Relaxed surfaces of As4Si11 (F-43m)

Miller indices refer to the conventional cell with roughly a = 10.8 Å. A slab's termination, or an adsorbate's site, needn't be the most stable one. Unless it was free, the lattice is the bulk crystal's, which may come from another functional.

A (110) slab (12 As and 33 Si atoms), relaxed in r2SCAN:
45
Lattice="7.631 0 0 0 10.7919 0 0 0 25.4077" pbc="T T F"
Si 2.106 3.818 7.413
Si 5.481 8.351 7.544
Si 3.295 8.785 7.973
As 7.024 10.072 8.284
As 5.527 1.241 8.499
Si 0.39 5.26 8.68
Si 5.829 6.347 8.717
As 1.683 1.732 8.78
Si 3.73 5.101 8.847
Si 3.46 0.133 8.926
Si 2.14 6.873 8.947
Si 5.819 2.535 10.605
Si 0.096 4.065 10.737
Si 5.626 7.775 10.73
As 7.492 9.309 10.743
Si 3.782 9.385 10.786
Si 2.019 2.73 10.88
Si 1.88 8.049 10.915
As 4.005 4.051 10.983
Si 1.915 1.305 12.749
Si 5.716 1.305 12.659
Si 0 5.363 12.704
As 2.088 6.496 12.661
As 5.543 6.496 12.747
Si 0 10.739 12.704
Si 3.816 10.732 12.704
As 3.626 4.051 14.425
Si 5.612 2.73 14.528
Si 5.751 8.049 14.493
Si 3.849 9.385 14.622
Si 7.535 4.065 14.67
Si 2.006 7.775 14.678
As 0.14 9.309 14.665
Si 1.812 2.535 14.803
Si 4.171 0.133 16.482
Si 5.491 6.873 16.461
As 5.948 1.732 16.628
Si 3.901 5.101 16.561
Si 7.241 5.26 16.727
Si 1.802 6.347 16.691
As 2.104 1.241 16.908
As 0.607 10.072 17.124
Si 4.336 8.785 17.435
Si 2.15 8.351 17.864
Si 5.525 3.818 17.995
